Relaxed structures from a DFT study of Mn on Hf's site at the coherent twin boundary through the cations on (111) in HfN (Fm-3m)

They can include metastable forms and reference structures, such as a clean host or a free molecule. Learned potentials proposed many of the starting structures, and made any amorphous part.

A guest at one site (Hf125MnN126, net moment 4.3 μB), relaxed in r2SCAN:
252
Lattice="9.6 0 0 -4.8 8.3139 0 0 0 36.7369" pbc="T T T"
Mn 1.599 0.921 1.228
Hf 1.599 6.464 1.226
Hf 4.772 0.921 1.251
Hf 8.026 0.921 1.251
Hf 0.013 3.67 1.251
Hf 3.186 3.67 1.251
Hf 6.399 3.693 1.255
Hf -1.614 6.487 1.251
Hf 4.812 6.487 1.251
N 6.399 1.835 2.526
N -1.592 4.622 2.527
N 1.599 4.622 2.541
N 4.79 4.622 2.527
N 0.004 7.385 2.541
N 3.195 7.385 2.541
N -0.014 1.853 2.561
N 3.213 1.853 2.561
N -3.201 7.371 2.561
Hf 0.013 0.006 3.817
Hf 3.185 0.006 3.817
Hf 6.399 0 3.842
Hf 1.599 2.752 3.818
Hf -0.002 5.539 3.841
Hf 3.201 5.539 3.841
Hf 4.841 2.793 3.863
Hf 7.957 2.793 3.863
Hf 6.399 5.491 3.863
N 1.599 0.921 5.173
N 4.784 0.916 5.168
N 8.015 0.916 5.168
N 0.011 3.683 5.168
N 3.187 3.683 5.168
N 6.399 3.693 5.217
N -1.604 6.48 5.168
N 1.599 6.464 5.17
N 4.802 6.48 5.168
Hf -0.001 1.846 6.472
Hf 3.2 1.846 6.472
Hf 6.399 1.853 6.461
Hf -1.607 4.612 6.462
Hf 1.599 4.625 6.474
Hf 4.806 4.612 6.462
Hf -3.201 7.387 6.472
Hf 0.007 7.384 6.474
Hf 3.192 7.384 6.474
N 6.399 0.001 7.726
N 1.599 2.769 7.722
N 4.799 2.769 7.729
N 7.999 2.769 7.729
N -0.003 5.539 7.726
N 3.202 5.539 7.726
N 6.399 5.54 7.729
N -1.6 8.312 7.722
N 4.799 8.312 7.722
Hf 1.599 0.921 9.117
Hf 4.799 0.921 9.116
Hf 8 0.921 9.116
Hf 0 3.693 9.116
Hf 3.199 3.693 9.116
Hf 6.399 3.693 9.122
Hf -1.6 6.465 9.116
Hf 1.599 6.464 9.118
Hf 4.799 6.465 9.116
N -1.599 2.768 10.509
N 1.599 2.771 10.507
N 4.798 2.768 10.509
N 0 5.541 10.508
N 3.199 5.541 10.508
N 6.399 5.542 10.508
N -1.599 8.311 10.507
N 1.599 8.311 10.508
N 4.798 8.311 10.507
Hf 0 1.845 11.77
Hf 3.199 1.845 11.77
Hf 6.399 1.845 11.769
Hf -1.6 4.617 11.769
Hf 1.599 4.617 11.774
Hf 4.799 4.617 11.769
Hf -3.201 7.388 11.77
Hf 0 7.388 11.774
Hf 3.199 7.388 11.774
N 1.599 0.922 13.06
N 4.8 0.923 13.061
N 7.999 0.923 13.061
N -0.002 3.692 13.061
N 3.201 3.692 13.061
N 6.399 3.693 13.061
N -1.602 6.463 13.061
N 1.599 6.464 13.061
N 4.8 6.463 13.061
Hf 1.599 2.768 14.391
Hf 4.799 2.769 14.392
Hf 8 2.769 14.392
Hf 0.001 5.541 14.391
Hf 3.198 5.541 14.391
Hf 6.399 5.541 14.392
Hf -1.601 8.312 14.391
Hf 1.599 8.31 14.392
Hf 4.8 8.312 14.391
N 0 1.845 15.699
N 3.199 1.845 15.699
N 6.399 1.845 15.697
N -1.601 4.617 15.698
N 1.599 4.616 15.699
N 4.799 4.617 15.698
N -3.201 7.388 15.699
N -0.001 7.388 15.699
N 3.2 7.388 15.699
Hf 1.599 0.922 16.996
Hf 4.8 0.922 16.995
Hf 7.999 0.922 16.995
Hf -0.001 3.693 16.995
Hf 3.2 3.693 16.995
Hf 6.399 3.693 16.995
Hf -1.601 6.463 16.995
Hf 1.599 6.464 16.995
Hf 4.799 6.463 16.995
N 1.599 2.769 18.304
N 4.8 2.769 18.305
N 7.999 2.769 18.305
N 0 5.541 18.306
N 3.199 5.541 18.306
N 6.399 5.54 18.305
N -1.6 8.311 18.303
N 1.599 8.311 18.305
N 4.799 8.311 18.303
Hf 0 1.845 19.614
Hf 3.199 1.845 19.614
Hf 6.399 1.846 19.614
Hf -1.601 4.616 19.614
Hf 1.599 4.615 19.615
Hf 4.8 4.616 19.614
Hf -3.201 7.389 19.614
Hf -0.002 7.389 19.615
Hf 3.201 7.389 19.615
N 1.599 0.922 20.913
N 4.8 0.921 20.912
N 7.999 0.921 20.912
N -0.001 3.693 20.911
N 3.199 3.693 20.911
N 6.399 3.693 20.913
N -1.6 6.464 20.912
N 1.599 6.464 20.911
N 4.799 6.464 20.912
Hf 1.599 2.77 22.218
Hf 4.799 2.769 22.217
Hf 8 2.769 22.217
Hf -0.001 5.54 22.219
Hf 3.2 5.54 22.219
Hf 6.399 5.541 22.217
Hf -1.6 8.311 22.218
Hf 1.599 8.312 22.218
Hf 4.799 8.311 22.218
N -0.001 1.845 23.548
N 3.2 1.845 23.548
N 6.399 1.846 23.548
N -1.601 4.616 23.548
N 1.599 4.616 23.548
N 4.8 4.616 23.548
N -3.201 7.388 23.548
N -0.001 7.388 23.548
N 3.2 7.388 23.548
Hf 1.599 0.922 24.838
Hf 4.799 0.922 24.84
Hf 7.999 0.922 24.84
Hf -0.001 3.693 24.84
Hf 3.2 3.693 24.84
Hf 6.399 3.693 24.841
Hf -1.601 6.464 24.84
Hf 1.599 6.464 24.837
Hf 4.8 6.464 24.84
N 1.599 2.769 26.103
N 4.798 2.769 26.101
N 8 2.769 26.101
N 0 5.541 26.102
N 3.198 5.541 26.102
N 6.399 5.542 26.101
N -1.601 8.312 26.103
N 1.599 8.31 26.102
N 4.8 8.312 26.103
Hf -0.001 1.845 27.493
Hf 3.199 1.845 27.493
Hf 6.399 1.845 27.493
Hf -1.601 4.616 27.493
Hf 1.599 4.617 27.493
Hf 4.8 4.616 27.493
Hf -3.201 7.388 27.493
Hf 0 7.388 27.493
Hf 3.199 7.388 27.493
N 6.399 0.001 28.885
N 1.599 2.77 28.885
N 4.802 2.77 28.881
N 7.997 2.77 28.881
N -0.003 5.539 28.885
N 3.202 5.539 28.885
N 6.399 5.537 28.881
N -1.599 8.311 28.885
N 4.798 8.311 28.885
Hf 1.599 0.921 30.142
Hf 4.798 0.927 30.14
Hf 8.001 0.927 30.14
Hf -0.005 3.688 30.14
Hf 3.204 3.688 30.14
Hf -1.606 6.462 30.14
Hf 1.599 6.464 30.128
Hf 4.805 6.462 30.14
Hf 6.399 3.692 30.156
N 0.001 1.845 31.44
N 3.198 1.845 31.44
N 6.399 1.836 31.431
N -1.592 4.622 31.431
N 1.599 4.622 31.433
N 4.791 4.622 31.431
N -3.201 7.389 31.44
N 0.004 7.385 31.433
N 3.195 7.385 31.433
Hf 6.399 0.007 32.773
Hf 1.599 2.769 32.771
Hf 4.806 2.772 32.765
Hf 7.993 2.772 32.765
Hf -0.008 5.536 32.773
Hf 3.207 5.536 32.773
Hf 6.399 5.532 32.765
Hf -1.6 8.312 32.771
Hf 4.799 8.312 32.771
N 1.599 6.464 34.027
N 1.599 0.921 34.075
N 4.787 0.924 34.078
N 8.012 0.924 34.078
N 0.003 3.681 34.077
N 3.196 3.681 34.077
N 6.399 3.693 34.085
N -1.609 6.473 34.077
N 4.808 6.473 34.077
Hf 1.599 4.649 35.343
Hf 0.028 7.371 35.343
Hf 3.171 7.371 35.343
Hf 0.009 1.84 35.387
Hf 3.19 1.84 35.387
Hf 6.399 1.836 35.365
Hf -1.593 4.621 35.365
Hf 4.792 4.621 35.365
Hf -3.201 7.399 35.387
N 6.399 0.007 36.683
N 1.599 2.791 36.659
N 4.803 2.771 36.676
N 7.996 2.771 36.676
N -0.009 5.536 36.684
N 3.207 5.536 36.684
N 6.399 5.536 36.676
N -1.581 8.3 36.658
N 4.78 8.3 36.658
